Relaxed structures from a DFT study of an adlayer of CH2CHCH2 on Co/Si-terminated CoSi2(110)

They can include metastable forms and reference structures, such as a clean host or a free molecule. Learned potentials proposed many of the starting structures, and made any amorphous part.

A slab (C3Co30H5Si60), relaxed in rev-vdW-DF2 with the first 54 atoms held:
98
Lattice="11.3475 0 0 -3.7825 10.6985 0 0 0 25" pbc="T T F"
Co 0 0 6
Si 6.935 0.446 6
Si 9.456 1.337 6
Co 5.043 1.783 6
Si 0.63 2.229 6
Si 3.152 3.12 6
Co -1.261 3.566 6
Si 5.674 4.012 6
Si 8.195 4.904 6
Co 3.783 5.349 6
Si -0.63 5.795 6
Si 1.891 6.687 6
Co -2.522 7.132 6
Si 4.413 7.578 6
Si 6.935 8.47 6
Co 2.522 8.915 6
Si -1.891 9.361 6
Si 0.63 10.253 6
Si 1.261 0.446 7.891
Co 8.195 0.892 7.891
Si 3.783 1.337 7.891
Si 6.304 2.229 7.891
Co 1.891 2.675 7.891
Si 8.826 3.12 7.891
Si 0 4.012 7.891
Co 6.935 4.458 7.891
Si 2.522 4.904 7.891
Si 5.043 5.795 7.891
Co 0.63 6.241 7.891
Si 7.565 6.687 7.891
Si -1.261 7.578 7.891
Co 5.674 8.024 7.891
Si 1.261 8.47 7.891
Si 3.782 9.361 7.891
Co -0.63 9.807 7.891
Si 6.304 10.253 7.891
Co 0 0 9.783
Si 6.935 0.446 9.783
Si 9.456 1.337 9.783
Co 5.043 1.783 9.783
Si 0.63 2.229 9.783
Si 3.152 3.12 9.783
Co -1.261 3.566 9.783
Si 5.674 4.012 9.783
Si 8.195 4.904 9.783
Co 3.783 5.349 9.783
Si -0.63 5.795 9.783
Si 1.891 6.687 9.783
Co -2.522 7.132 9.783
Si 4.413 7.578 9.783
Si 6.935 8.47 9.783
Co 2.522 8.915 9.783
Si -1.891 9.361 9.783
Si 0.63 10.253 9.783
Co 8.184 0.898 11.625
Co 6.912 4.458 11.601
Co 0.621 6.258 11.597
Co 5.719 8 11.614
Si 6.279 10.241 11.642
Si 1.25 0.463 11.687
Si 3.769 1.339 11.677
Si 6.289 2.234 11.691
Co 1.883 2.696 11.666
Si 8.812 3.137 11.683
Si -0.026 4.025 11.686
Si 2.523 4.934 11.703
Si 5.027 5.795 11.707
Si 1.291 8.452 11.693
Si 3.812 9.341 11.682
Si 7.616 6.661 11.76
Si -1.303 7.544 11.791
Co -0.657 9.777 11.758
Si 0.792 10.278 13.415
Co 11.253 0.002 13.477
Si 9.416 1.401 13.546
Co 5.046 1.789 13.546
Si 0.523 2.232 13.502
Si 3.186 3.146 13.509
Si -0.487 5.788 13.531
Si 6.98 0.445 13.556
Co 10.019 3.654 13.566
Si 5.678 4.038 13.577
Si 8.009 4.802 13.589
Co 3.771 5.397 13.573
Si 1.829 6.662 13.575
Si 4.548 7.607 13.584
Si 6.939 8.423 13.552
Co 2.596 8.874 13.555
Si -1.994 9.358 13.596
Co 8.836 6.94 13.772
C -1.58 9.196 15.484
C -1.621 7.704 15.63
H -0.653 7.215 15.763
H -0.615 9.626 15.783
C 8.561 6.981 15.892
H -2.383 9.696 16.047
H 8.637 5.953 16.249
H 7.639 7.5 16.16

A slab (C3Co30H5Si60), relaxed in rev-vdW-DF2 with the first 54 atoms held:
98
Lattice="11.3475 0 0 -3.7825 10.6985 0 0 0 25" pbc="T T F"
Co 0 0 6
Si 6.935 0.446 6
Si 9.456 1.337 6
Co 5.043 1.783 6
Si 0.63 2.229 6
Si 3.152 3.12 6
Co -1.261 3.566 6
Si 5.674 4.012 6
Si 8.195 4.904 6
Co 3.783 5.349 6
Si -0.63 5.795 6
Si 1.891 6.687 6
Co -2.522 7.132 6
Si 4.413 7.578 6
Si 6.935 8.47 6
Co 2.522 8.915 6
Si -1.891 9.361 6
Si 0.63 10.253 6
Si 1.261 0.446 7.891
Co 8.195 0.892 7.891
Si 3.783 1.337 7.891
Si 6.304 2.229 7.891
Co 1.891 2.675 7.891
Si 8.826 3.12 7.891
Si 0 4.012 7.891
Co 6.935 4.458 7.891
Si 2.522 4.904 7.891
Si 5.043 5.795 7.891
Co 0.63 6.241 7.891
Si 7.565 6.687 7.891
Si -1.261 7.578 7.891
Co 5.674 8.024 7.891
Si 1.261 8.47 7.891
Si 3.782 9.361 7.891
Co -0.63 9.807 7.891
Si 6.304 10.253 7.891
Co 0 0 9.783
Si 6.935 0.446 9.783
Si 9.456 1.337 9.783
Co 5.043 1.783 9.783
Si 0.63 2.229 9.783
Si 3.152 3.12 9.783
Co -1.261 3.566 9.783
Si 5.674 4.012 9.783
Si 8.195 4.904 9.783
Co 3.783 5.349 9.783
Si -0.63 5.795 9.783
Si 1.891 6.687 9.783
Co -2.522 7.132 9.783
Si 4.413 7.578 9.783
Si 6.935 8.47 9.783
Co 2.522 8.915 9.783
Si -1.891 9.361 9.783
Si 0.63 10.253 9.783
Co 8.205 0.897 11.614
Co 6.896 4.45 11.59
Co 0.667 6.251 11.602
Co 5.71 8.047 11.613
Si 1.244 0.429 11.722
Si 3.772 1.332 11.681
Si 6.302 2.216 11.683
Si 8.787 3.133 11.668
Si -0.025 4.077 11.656
Si 2.541 4.922 11.695
Si 5.035 5.829 11.688
Si 7.549 6.658 11.659
Si -1.239 7.529 11.68
Si 1.3 8.465 11.698
Si 3.814 9.364 11.691
Si 6.328 10.271 11.738
Co 1.854 2.669 11.756
Co -0.664 9.782 11.769
Si 0.38 2.27 13.432
Si 0.801 10.278 13.422
Co 5.065 1.784 13.545
Si 3.272 3.197 13.461
Co 9.982 3.752 13.522
Co 8.854 6.869 13.495
Si 7.012 0.456 13.569
Si 9.341 1.431 13.576
Si 5.67 4.04 13.561
Co 3.792 5.43 13.558
Si -0.43 5.859 13.615
Si 1.862 6.696 13.551
Si 4.589 7.64 13.602
Si 6.967 8.384 13.566
Co 2.611 8.894 13.567
Si -1.947 9.14 13.6
Co -0.015 0.051 13.671
Si 7.918 4.785 13.65
C 0.866 1.137 15.294
H 1.908 1.498 15.264
C -1.813 9.544 15.484
C -3.038 10.415 15.541
H -0.894 10.068 15.786
H 0.196 1.771 15.887
H -1.91 8.621 16.072
H 7.476 10.085 16.168

A slab (C3Co30H5Si60), relaxed in rev-vdW-DF2 with the first 54 atoms held:
98
Lattice="11.3475 0 0 -3.7825 10.6985 0 0 0 25" pbc="T T F"
Co 0 0 6
Si 6.935 0.446 6
Si 9.456 1.337 6
Co 5.043 1.783 6
Si 0.63 2.229 6
Si 3.152 3.12 6
Co -1.261 3.566 6
Si 5.674 4.012 6
Si 8.195 4.904 6
Co 3.783 5.349 6
Si -0.63 5.795 6
Si 1.891 6.687 6
Co -2.522 7.132 6
Si 4.413 7.578 6
Si 6.935 8.47 6
Co 2.522 8.915 6
Si -1.891 9.361 6
Si 0.63 10.253 6
Si 1.261 0.446 7.891
Co 8.195 0.892 7.891
Si 3.783 1.337 7.891
Si 6.304 2.229 7.891
Co 1.891 2.675 7.891
Si 8.826 3.12 7.891
Si 0 4.012 7.891
Co 6.935 4.458 7.891
Si 2.522 4.904 7.891
Si 5.043 5.795 7.891
Co 0.63 6.241 7.891
Si 7.565 6.687 7.891
Si -1.261 7.578 7.891
Co 5.674 8.024 7.891
Si 1.261 8.47 7.891
Si 3.782 9.361 7.891
Co -0.63 9.807 7.891
Si 6.304 10.253 7.891
Co 0 0 9.783
Si 6.935 0.446 9.783
Si 9.456 1.337 9.783
Co 5.043 1.783 9.783
Si 0.63 2.229 9.783
Si 3.152 3.12 9.783
Co -1.261 3.566 9.783
Si 5.674 4.012 9.783
Si 8.195 4.904 9.783
Co 3.783 5.349 9.783
Si -0.63 5.795 9.783
Si 1.891 6.687 9.783
Co -2.522 7.132 9.783
Si 4.413 7.578 9.783
Si 6.935 8.47 9.783
Co 2.522 8.915 9.783
Si -1.891 9.361 9.783
Si 0.63 10.253 9.783
Co 1.876 2.669 11.601
Co 6.94 4.448 11.601
Co 0.628 6.233 11.629
Si 1.236 8.46 11.639
Co -0.614 9.844 11.628
Si 1.253 0.446 11.697
Si 8.824 3.14 11.687
Si -0.008 4.004 11.692
Si 2.528 4.89 11.685
Si 5.033 5.773 11.685
Si 7.592 6.674 11.702
Si -1.261 7.6 11.686
Co 5.676 8 11.662
Si 3.781 9.338 11.686
Si 6.301 10.234 11.677
Co 8.155 0.89 11.754
Si 3.801 1.384 11.754
Si 6.251 2.233 11.792
Si 9.592 1.381 13.417
Si 5.78 4.114 13.528
Si -0.595 5.818 13.531
Si 4.336 7.52 13.504
Si 6.962 8.478 13.498
Co 2.444 8.856 13.481
Si 0.612 10.292 13.536
Si 6.859 0.384 13.596
Si 0.66 2.26 13.592
Si 2.963 3.091 13.578
Co -1.262 3.594 13.553
Si 8.159 4.902 13.574
Co 3.793 5.25 13.569
Si 1.903 6.612 13.553
Co -2.492 7.141 13.564
Si -1.829 9.371 13.561
Co -3.762 10.689 13.555
Co 4.932 1.929 13.769
C 7.077 0.782 15.483
C 6.088 1.9 15.631
H 8.093 1.076 15.78
H 6.517 2.896 15.773
C 4.729 1.709 15.886
H 4.351 0.718 16.149
H 3.005 10.583 16.05
H 4.127 2.545 16.245

A slab (C3Co30H5Si60), relaxed in rev-vdW-DF2 with the first 54 atoms held:
98
Lattice="11.3475 0 0 -3.7825 10.6985 0 0 0 25" pbc="T T F"
Co 0 0 6
Si 6.935 0.446 6
Si 9.456 1.337 6
Co 5.043 1.783 6
Si 0.63 2.229 6
Si 3.152 3.12 6
Co -1.261 3.566 6
Si 5.674 4.012 6
Si 8.195 4.904 6
Co 3.783 5.349 6
Si -0.63 5.795 6
Si 1.891 6.687 6
Co -2.522 7.132 6
Si 4.413 7.578 6
Si 6.935 8.47 6
Co 2.522 8.915 6
Si -1.891 9.361 6
Si 0.63 10.253 6
Si 1.261 0.446 7.891
Co 8.195 0.892 7.891
Si 3.783 1.337 7.891
Si 6.304 2.229 7.891
Co 1.891 2.675 7.891
Si 8.826 3.12 7.891
Si 0 4.012 7.891
Co 6.935 4.458 7.891
Si 2.522 4.904 7.891
Si 5.043 5.795 7.891
Co 0.63 6.241 7.891
Si 7.565 6.687 7.891
Si -1.261 7.578 7.891
Co 5.674 8.024 7.891
Si 1.261 8.47 7.891
Si 3.782 9.361 7.891
Co -0.63 9.807 7.891
Si 6.304 10.253 7.891
Co 0 0 9.783
Si 6.935 0.446 9.783
Si 9.456 1.337 9.783
Co 5.043 1.783 9.783
Si 0.63 2.229 9.783
Si 3.152 3.12 9.783
Co -1.261 3.566 9.783
Si 5.674 4.012 9.783
Si 8.195 4.904 9.783
Co 3.783 5.349 9.783
Si -0.63 5.795 9.783
Si 1.891 6.687 9.783
Co -2.522 7.132 9.783
Si 4.413 7.578 9.783
Si 6.935 8.47 9.783
Co 2.522 8.915 9.783
Si -1.891 9.361 9.783
Si 0.63 10.253 9.783
Co 8.133 0.896 11.613
Co 1.919 2.672 11.592
Co 6.949 4.443 11.611
Si 7.552 6.664 11.645
Co 5.705 8.026 11.634
Si 3.811 9.356 11.642
Si 1.236 0.467 11.726
Si 3.797 1.347 11.733
Si 6.252 2.233 11.73
Si 8.824 3.095 11.678
Si -0.002 3.968 11.698
Si 2.551 4.908 11.683
Si 5.056 5.788 11.691
Co 0.612 6.21 11.685
Si -1.273 7.589 11.714
Si 1.257 8.445 11.677
Si 6.259 10.28 11.665
Co -0.638 9.822 11.774
Co 11.148 0.222 13.526
Si 3.044 3.171 13.535
Si 5.783 4.035 13.548
Si -0.758 5.69 13.487
Si 1.991 6.688 13.47
Co 8.726 7.073 13.488
Co 2.64 8.879 13.467
Si 0.769 10.211 13.534
Si 6.876 0.473 13.574
Si 0.777 2.323 13.592
Co 10.093 3.388 13.558
Si 8.2 4.796 13.583
Co 3.842 5.309 13.578
Si 4.496 7.537 13.553
Si 6.91 8.591 13.581
Si -2.078 9.404 13.586
Si 9.131 1.292 13.666
Co 4.917 1.878 13.695
C 3.924 1.112 15.324
C 0.04 10.29 15.301
C -1.351 9.675 15.362
H 2.963 1.574 15.591
H -1.312 8.672 15.82
H 4.718 1.49 15.994
H 0.737 9.824 16.016
H -2.058 10.278 15.96

A slab (C6Co30H10Si60), relaxed in rev-vdW-DF2 with the first 54 atoms held:
106
Lattice="11.3475 0 0 -3.7825 10.6985 0 0 0 25" pbc="T T F"
Co 0 0 6
Si 6.935 0.446 6
Si 9.456 1.337 6
Co 5.043 1.783 6
Si 0.63 2.229 6
Si 3.152 3.12 6
Co -1.261 3.566 6
Si 5.674 4.012 6
Si 8.195 4.904 6
Co 3.783 5.349 6
Si -0.63 5.795 6
Si 1.891 6.687 6
Co -2.522 7.132 6
Si 4.413 7.578 6
Si 6.935 8.47 6
Co 2.522 8.915 6
Si -1.891 9.361 6
Si 0.63 10.253 6
Si 1.261 0.446 7.891
Co 8.195 0.892 7.891
Si 3.783 1.337 7.891
Si 6.304 2.229 7.891
Co 1.891 2.675 7.891
Si 8.826 3.12 7.891
Si 0 4.012 7.891
Co 6.935 4.458 7.891
Si 2.522 4.904 7.891
Si 5.043 5.795 7.891
Co 0.63 6.241 7.891
Si 7.565 6.687 7.891
Si -1.261 7.578 7.891
Co 5.674 8.024 7.891
Si 1.261 8.47 7.891
Si 3.782 9.361 7.891
Co -0.63 9.807 7.891
Si 6.304 10.253 7.891
Co 0 0 9.783
Si 6.935 0.446 9.783
Si 9.456 1.337 9.783
Co 5.043 1.783 9.783
Si 0.63 2.229 9.783
Si 3.152 3.12 9.783
Co -1.261 3.566 9.783
Si 5.674 4.012 9.783
Si 8.195 4.904 9.783
Co 3.783 5.349 9.783
Si -0.63 5.795 9.783
Si 1.891 6.687 9.783
Co -2.522 7.132 9.783
Si 4.413 7.578 9.783
Si 6.935 8.47 9.783
Co 2.522 8.915 9.783
Si -1.891 9.361 9.783
Si 0.63 10.253 9.783
Co 8.14 0.869 11.598
Co 1.948 2.696 11.603
Co 0.575 6.218 11.598
Co 5.73 8.045 11.603
Si 1.26 0.501 11.686
Si 3.811 1.342 11.723
Si 8.814 3.059 11.66
Si 0.009 3.96 11.669
Si 2.5 4.937 11.664
Si 5.042 5.85 11.686
Si 7.593 6.691 11.724
Si 1.25 8.408 11.66
Si 3.791 9.309 11.669
Si 6.282 10.286 11.664
Si 6.262 2.211 11.761
Co 6.906 4.442 11.762
Si -1.303 7.561 11.761
Co -0.66 9.791 11.762
Si 8.357 4.832 13.445
Si 0.792 10.18 13.444
Co 11.223 0.23 13.51
Si 6.959 0.281 13.521
Si 3.146 3.215 13.533
Co 10.131 3.338 13.54
Si -0.606 5.631 13.521
Co 3.659 5.579 13.511
Si 6.928 8.564 13.534
Co 2.567 8.687 13.541
Si 9.173 1.234 13.644
Si 0.866 2.323 13.614
Si 5.513 4.119 13.578
Si 1.608 6.582 13.644
Si 4.649 7.671 13.614
Si -2.053 9.47 13.578
Co 5.035 1.706 13.689
Co 8.819 7.057 13.687
H 7.011 2.15 15.527
C 5.984 2.526 15.547
C 5.851 4.014 15.479
H -0.548 7.509 15.52
C -1.577 7.88 15.544
C -1.717 9.367 15.479
C 4.952 1.641 15.845
H 6.744 4.548 15.833
C 8.744 6.987 15.843
H -0.828 9.905 15.835
H 4.964 4.389 16.011
H -2.607 9.736 16.01
H 5.201 0.622 16.148
H 9 5.969 16.142
H 3.983 2.015 16.182
H 7.773 7.354 16.183

A slab (C6Co30H10Si60), relaxed in rev-vdW-DF2 with the first 54 atoms held:
106
Lattice="11.3475 0 0 -3.7825 10.6985 0 0 0 25" pbc="T T F"
Co 0 0 6
Si 6.935 0.446 6
Si 9.456 1.337 6
Co 5.043 1.783 6
Si 0.63 2.229 6
Si 3.152 3.12 6
Co -1.261 3.566 6
Si 5.674 4.012 6
Si 8.195 4.904 6
Co 3.783 5.349 6
Si -0.63 5.795 6
Si 1.891 6.687 6
Co -2.522 7.132 6
Si 4.413 7.578 6
Si 6.935 8.47 6
Co 2.522 8.915 6
Si -1.891 9.361 6
Si 0.63 10.253 6
Si 1.261 0.446 7.891
Co 8.195 0.892 7.891
Si 3.783 1.337 7.891
Si 6.304 2.229 7.891
Co 1.891 2.675 7.891
Si 8.826 3.12 7.891
Si 0 4.012 7.891
Co 6.935 4.458 7.891
Si 2.522 4.904 7.891
Si 5.043 5.795 7.891
Co 0.63 6.241 7.891
Si 7.565 6.687 7.891
Si -1.261 7.578 7.891
Co 5.674 8.024 7.891
Si 1.261 8.47 7.891
Si 3.782 9.361 7.891
Co -0.63 9.807 7.891
Si 6.304 10.253 7.891
Co 0 0 9.783
Si 6.935 0.446 9.783
Si 9.456 1.337 9.783
Co 5.043 1.783 9.783
Si 0.63 2.229 9.783
Si 3.152 3.12 9.783
Co -1.261 3.566 9.783
Si 5.674 4.012 9.783
Si 8.195 4.904 9.783
Co 3.783 5.349 9.783
Si -0.63 5.795 9.783
Si 1.891 6.687 9.783
Co -2.522 7.132 9.783
Si 4.413 7.578 9.783
Si 6.935 8.47 9.783
Co 2.522 8.915 9.783
Si -1.891 9.361 9.783
Si 0.63 10.253 9.783
Co 8.198 0.917 11.614
Co 6.912 4.466 11.594
Co 0.606 6.235 11.588
Co 5.709 8.007 11.602
Si 6.26 10.234 11.603
Si 1.257 0.446 11.691
Si 3.769 1.326 11.664
Si 6.308 2.241 11.675
Co 1.857 2.688 11.749
Si 8.825 3.163 11.732
Si 2.508 4.944 11.685
Si 5.031 5.805 11.693
Si 7.609 6.672 11.743
Si 1.289 8.432 11.688
Si 3.806 9.357 11.673
Si -0.065 4.01 11.768
Si -1.306 7.546 11.764
Co -0.648 9.773 11.754
Si 3.308 3.201 13.409
Si 0.822 10.284 13.4
Co 7.412 10.655 13.441
Si 9.387 1.394 13.526
Co 5.082 1.795 13.521
Si 0.509 2.168 13.541
Si -0.526 5.828 13.497
Co 2.607 8.847 13.544
Si -2.03 9.348 13.534
Si 7.009 0.426 13.583
Si 5.677 4.069 13.601
Si 7.966 4.841 13.579
Co 3.762 5.442 13.552
Si 1.781 6.653 13.594
Si 4.583 7.628 13.595
Si 6.923 8.388 13.552
Co 9.938 3.701 13.773
Co 8.825 6.954 13.777
C 0.756 2.521 15.434
C -1.658 9.301 15.434
C -0.277 3.598 15.62
C -1.665 7.808 15.604
H 1.768 2.86 15.697
H -0.684 7.347 15.748
H -0.706 9.762 15.728
H 0.11 4.598 15.834
C 9.718 3.322 15.852
C 8.527 7.069 15.878
H 0.524 1.614 16.014
H -2.48 9.786 15.983
H 9.4 2.301 16.079
H 7.599 7.578 16.146
H 9.067 4.093 16.265
H 8.622 6.057 16.274

A slab (C6Co30H10Si60), relaxed in rev-vdW-DF2 with the first 54 atoms held:
106
Lattice="11.3475 0 0 -3.7825 10.6985 0 0 0 25" pbc="T T F"
Co 0 0 6
Si 6.935 0.446 6
Si 9.456 1.337 6
Co 5.043 1.783 6
Si 0.63 2.229 6
Si 3.152 3.12 6
Co -1.261 3.566 6
Si 5.674 4.012 6
Si 8.195 4.904 6
Co 3.783 5.349 6
Si -0.63 5.795 6
Si 1.891 6.687 6
Co -2.522 7.132 6
Si 4.413 7.578 6
Si 6.935 8.47 6
Co 2.522 8.915 6
Si -1.891 9.361 6
Si 0.63 10.253 6
Si 1.261 0.446 7.891
Co 8.195 0.892 7.891
Si 3.783 1.337 7.891
Si 6.304 2.229 7.891
Co 1.891 2.675 7.891
Si 8.826 3.12 7.891
Si 0 4.012 7.891
Co 6.935 4.458 7.891
Si 2.522 4.904 7.891
Si 5.043 5.795 7.891
Co 0.63 6.241 7.891
Si 7.565 6.687 7.891
Si -1.261 7.578 7.891
Co 5.674 8.024 7.891
Si 1.261 8.47 7.891
Si 3.782 9.361 7.891
Co -0.63 9.807 7.891
Si 6.304 10.253 7.891
Co 0 0 9.783
Si 6.935 0.446 9.783
Si 9.456 1.337 9.783
Co 5.043 1.783 9.783
Si 0.63 2.229 9.783
Si 3.152 3.12 9.783
Co -1.261 3.566 9.783
Si 5.674 4.012 9.783
Si 8.195 4.904 9.783
Co 3.783 5.349 9.783
Si -0.63 5.795 9.783
Si 1.891 6.687 9.783
Co -2.522 7.132 9.783
Si 4.413 7.578 9.783
Si 6.935 8.47 9.783
Co 2.522 8.915 9.783
Si -1.891 9.361 9.783
Si 0.63 10.253 9.783
Co 8.208 0.92 11.599
Co 1.905 2.691 11.596
Si -1.243 7.606 11.64
Co 5.656 8.022 11.65
Si 3.792 9.396 11.648
Co -0.638 9.824 11.618
Si 1.249 0.465 11.686
Si 3.795 1.34 11.676
Si 6.308 2.205 11.668
Si -0.006 3.958 11.73
Co 6.967 4.456 11.737
Si 5.026 5.793 11.712
Co 0.637 6.216 11.746
Si 7.556 6.708 11.674
Si 1.255 8.482 11.674
Si 6.317 10.256 11.676
Si 8.881 3.13 11.78
Si 2.562 4.906 11.773
Si 5.589 3.947 13.421
Si -0.761 5.712 13.424
Si 9.393 1.248 13.503
Si 3.128 3.009 13.532
Co -2.484 7.19 13.486
Si 4.396 7.583 13.503
Si 6.966 8.513 13.516
Co 2.565 9.001 13.488
Si -1.88 9.41 13.535
Si 0.607 10.234 13.514
Co -0.004 0.062 13.563
Si 7.002 0.508 13.58
Co 5.061 1.761 13.551
Si 0.794 2.243 13.583
Si 8.194 4.966 13.603
Si 1.919 6.788 13.565
Co 3.832 5.305 13.728
Co -1.167 3.464 13.765
C 8.01 4.589 15.499
C 1.713 6.521 15.475
C 8.984 3.455 15.606
H 2.074 4.355 15.588
C 2.594 5.317 15.574
H 8.536 2.462 15.698
H 7.001 4.314 15.835
H 0.689 6.353 15.835
C -1.002 3.613 15.884
C 3.958 5.352 15.871
H 8.34 5.484 16.048
H 2.137 7.399 15.986
H -0.423 2.755 16.23
H 4.453 4.431 16.183
H -0.626 4.587 16.203
H 4.423 6.28 16.209

A slab (C6Co30H10Si60), relaxed in rev-vdW-DF2 with the first 54 atoms held:
106
Lattice="11.3475 0 0 -3.7825 10.6985 0 0 0 25" pbc="T T F"
Co 0 0 6
Si 6.935 0.446 6
Si 9.456 1.337 6
Co 5.043 1.783 6
Si 0.63 2.229 6
Si 3.152 3.12 6
Co -1.261 3.566 6
Si 5.674 4.012 6
Si 8.195 4.904 6
Co 3.783 5.349 6
Si -0.63 5.795 6
Si 1.891 6.687 6
Co -2.522 7.132 6
Si 4.413 7.578 6
Si 6.935 8.47 6
Co 2.522 8.915 6
Si -1.891 9.361 6
Si 0.63 10.253 6
Si 1.261 0.446 7.891
Co 8.195 0.892 7.891
Si 3.783 1.337 7.891
Si 6.304 2.229 7.891
Co 1.891 2.675 7.891
Si 8.826 3.12 7.891
Si 0 4.012 7.891
Co 6.935 4.458 7.891
Si 2.522 4.904 7.891
Si 5.043 5.795 7.891
Co 0.63 6.241 7.891
Si 7.565 6.687 7.891
Si -1.261 7.578 7.891
Co 5.674 8.024 7.891
Si 1.261 8.47 7.891
Si 3.782 9.361 7.891
Co -0.63 9.807 7.891
Si 6.304 10.253 7.891
Co 0 0 9.783
Si 6.935 0.446 9.783
Si 9.456 1.337 9.783
Co 5.043 1.783 9.783
Si 0.63 2.229 9.783
Si 3.152 3.12 9.783
Co -1.261 3.566 9.783
Si 5.674 4.012 9.783
Si 8.195 4.904 9.783
Co 3.783 5.349 9.783
Si -0.63 5.795 9.783
Si 1.891 6.687 9.783
Co -2.522 7.132 9.783
Si 4.413 7.578 9.783
Si 6.935 8.47 9.783
Co 2.522 8.915 9.783
Si -1.891 9.361 9.783
Si 0.63 10.253 9.783
Co 8.195 0.892 11.622
Si 6.327 2.25 11.628
Co 6.878 4.485 11.597
Co 0.63 6.241 11.581
Co 5.73 7.996 11.597
Si 6.282 10.231 11.628
Si 1.264 0.465 11.674
Si 3.779 1.319 11.674
Si 8.788 3.148 11.668
Si -0.032 4.037 11.676
Si 1.292 8.445 11.676
Si 3.821 9.334 11.668
Co 1.915 2.714 11.76
Si 2.558 4.948 11.792
Si 4.985 5.819 11.765
Si 7.623 6.663 11.765
Si -1.297 7.534 11.792
Co -0.654 9.768 11.76
Si 0.415 2.213 13.401
Si 0.846 10.268 13.401
Co 11.244 0.003 13.456
Co 5.146 1.78 13.456
Co 9.974 3.665 13.549
Si -0.491 5.786 13.541
Si 1.752 6.695 13.541
Co 2.635 8.817 13.55
Si 7.007 0.38 13.566
Si 9.384 1.403 13.566
Si 3.258 3.12 13.591
Si 5.648 4.055 13.553
Si 7.96 4.801 13.613
Si 4.648 7.681 13.612
Si 6.961 8.427 13.553
Si -1.998 9.362 13.591
Co 3.773 5.557 13.774
Co 8.836 6.925 13.774
C 2.843 3.296 15.477
C -1.584 9.187 15.477
C 2.899 4.789 15.627
C -1.638 7.694 15.627
H 1.867 2.882 15.763
H 1.935 5.283 15.772
H -0.673 7.201 15.771
H -0.609 9.602 15.765
C 4.071 5.504 15.886
C 8.539 6.977 15.886
H 3.634 2.786 16.049
H -2.376 9.696 16.049
H 4.991 4.978 16.149
H 7.618 7.502 16.149
H 8.611 5.952 16.253
H 4 6.529 16.253

A slab (C9Co30H15Si60), relaxed in rev-vdW-DF2 with the first 54 atoms held:
114
Lattice="11.3475 0 0 -3.7825 10.6985 0 0 0 25" pbc="T T F"
Co 0 0 6
Si 6.935 0.446 6
Si 9.456 1.337 6
Co 5.043 1.783 6
Si 0.63 2.229 6
Si 3.152 3.12 6
Co -1.261 3.566 6
Si 5.674 4.012 6
Si 8.195 4.904 6
Co 3.783 5.349 6
Si -0.63 5.795 6
Si 1.891 6.687 6
Co -2.522 7.132 6
Si 4.413 7.578 6
Si 6.935 8.47 6
Co 2.522 8.915 6
Si -1.891 9.361 6
Si 0.63 10.253 6
Si 1.261 0.446 7.891
Co 8.195 0.892 7.891
Si 3.783 1.337 7.891
Si 6.304 2.229 7.891
Co 1.891 2.675 7.891
Si 8.826 3.12 7.891
Si 0 4.012 7.891
Co 6.935 4.458 7.891
Si 2.522 4.904 7.891
Si 5.043 5.795 7.891
Co 0.63 6.241 7.891
Si 7.565 6.687 7.891
Si -1.261 7.578 7.891
Co 5.674 8.024 7.891
Si 1.261 8.47 7.891
Si 3.782 9.361 7.891
Co -0.63 9.807 7.891
Si 6.304 10.253 7.891
Co 0 0 9.783
Si 6.935 0.446 9.783
Si 9.456 1.337 9.783
Co 5.043 1.783 9.783
Si 0.63 2.229 9.783
Si 3.152 3.12 9.783
Co -1.261 3.566 9.783
Si 5.674 4.012 9.783
Si 8.195 4.904 9.783
Co 3.783 5.349 9.783
Si -0.63 5.795 9.783
Si 1.891 6.687 9.783
Co -2.522 7.132 9.783
Si 4.413 7.578 9.783
Si 6.935 8.47 9.783
Co 2.522 8.915 9.783
Si -1.891 9.361 9.783
Si 0.63 10.253 9.783
Co 8.169 0.914 11.607
Si 2.477 4.936 11.644
Co 0.583 6.232 11.588
Co 5.706 8.019 11.596
Si 6.249 10.25 11.603
Si 1.264 0.44 11.677
Si 3.801 1.332 11.698
Co 1.89 2.677 11.743
Si 8.84 3.117 11.709
Si -0.046 3.991 11.745
Co 6.893 4.444 11.723
Si 5.022 5.835 11.668
Si 7.592 6.694 11.708
Si 1.282 8.422 11.667
Si 3.796 9.341 11.659
Co -0.628 9.785 11.744
Si 6.266 2.212 11.752
Si -1.31 7.565 11.751
Si 3.28 3.228 13.417
Si 8.204 4.903 13.431
Si 0.804 10.24 13.417
Co 7.423 10.645 13.432
Si 7.03 0.34 13.529
Si 9.372 1.329 13.537
Si 0.548 2.128 13.515
Co 3.673 5.5 13.497
Si -0.583 5.81 13.477
Si 6.91 8.404 13.535
Co 2.584 8.797 13.544
Si -2.002 9.383 13.527
Si 5.585 4.137 13.585
Si 1.688 6.652 13.62
Si 4.589 7.633 13.589
Co 5.043 1.742 13.704
Co 10.005 3.615 13.762
Co 8.811 7.03 13.76
C 0.804 2.357 15.425
C -1.65 9.347 15.435
H 7.041 2.131 15.519
C 6.019 2.521 15.545
C 5.906 4.01 15.497
C -0.13 3.522 15.578
C -1.679 7.853 15.591
H 1.83 2.585 15.742
H 0.349 4.499 15.688
H -0.706 7.375 15.728
H -0.697 9.794 15.749
C 4.975 1.644 15.847
C 9.855 3.382 15.866
H 6.791 4.531 15.885
C 8.5 7.13 15.856
H 0.445 1.463 15.957
H 5.007 4.387 16.008
H -2.476 9.838 15.972
H 5.213 0.619 16.139
H 7.581 7.652 16.133
H 4.027 2.034 16.223
H 9.464 2.407 16.166
H 9.301 4.237 16.255
H 8.582 6.116 16.25
